Relaxed point defects in EuMn2O5 (Pbam)

Each is one defect in a periodic cell, named by the atoms that it adds and removes. Nearby atoms may have rearranged, and its site needn't be the most stable one. Unless it was free, the lattice is the bulk crystal's, which may come from another functional.

One interstitial O atom (Eu8Mn16O41, net moment 56 μB), relaxed in r2SCAN with the lattice free:
65
Lattice="-7.4729 0.0696 -5.6774 7.473 -0.0696 -5.6773 0.0786 -8.5486 5.6773" pbc="T T T"
Mn 0.737 -3.002 -8.529
O -1.228 -0.597 -8.529
O 0.084 -4.269 -7.256
O 3.677 -0.05 -7.26
O -3.685 -0.022 -7.286
O -2.795 -2.547 -7.138
O 0.743 -1.749 -7.109
Eu -4.834 -1.445 -5.76
Eu 1.138 -5.739 -5.69
O -2.473 -4.729 -5.671
O 2.677 -3.868 -5.665
Eu -0.998 -2.795 -5.697
O 6.268 -0.491 -5.684
O -1.205 -0.421 -5.697
Eu 2.639 -1.515 -5.62
O -0.692 -6.799 -4.261
Mn 3.908 -4.355 -4.285
O -2.968 -2.482 -4.272
O -6.73 -1.679 -4.272
O 0.583 -1.749 -4.302
Mn 0.052 -8.547 -4.247
O 3.058 -6.031 -4.237
Mn -3.671 -4.243 -4.218
O 4.678 -2.616 -4.242
O 0.065 -4.284 -4.114
O 3.787 -0.092 -4.095
O -3.796 0.02 -4.121
O 1.162 -8.002 -2.851
Mn -4.355 -7.29 -2.851
Mn 3.089 -7.332 -2.851
Mn -0.639 -5.547 -2.851
O 4.974 -4.922 -2.851
O -2.527 -4.78 -2.851
O -4.814 -3.703 -2.851
O 2.75 -3.656 -2.851
Mn 0.57 -2.952 -2.851
O 2.701 -2.199 -2.851
Mn 4.472 -1.382 -2.851
Mn -3.069 -1.235 -2.851
O -1.197 -0.475 -2.851
O 0.065 -4.284 -1.589
Mn 0.052 -8.547 -1.456
O 3.058 -6.031 -1.466
Mn -3.671 -4.243 -1.485
O -0.692 -6.799 -1.442
O 6.808 -6.836 -1.434
O -4.401 -6.028 -1.446
Mn 3.908 -4.355 -1.418
O -2.968 -2.482 -1.431
O 0.583 -1.749 -1.401
O 1.223 -8.106 -0.021
O -6.25 -8.036 -0.005
Eu 4.868 -7.167 -0.006
Eu -2.605 -7.097 -0.019
Eu 1.138 -5.739 -0.013
O -2.473 -4.729 -0.031
O 2.677 -3.868 -0.038
Eu -0.998 -2.795 -0.006
Mn 0.029 -8.52 1.44
O -0.665 -6.766 1.409
O 3.072 -6.097 1.421
O 0.084 -4.269 1.553
O 1.213 -8.04 2.826
Mn -0.605 -5.525 2.826
Mn 0.029 -8.52 4.212
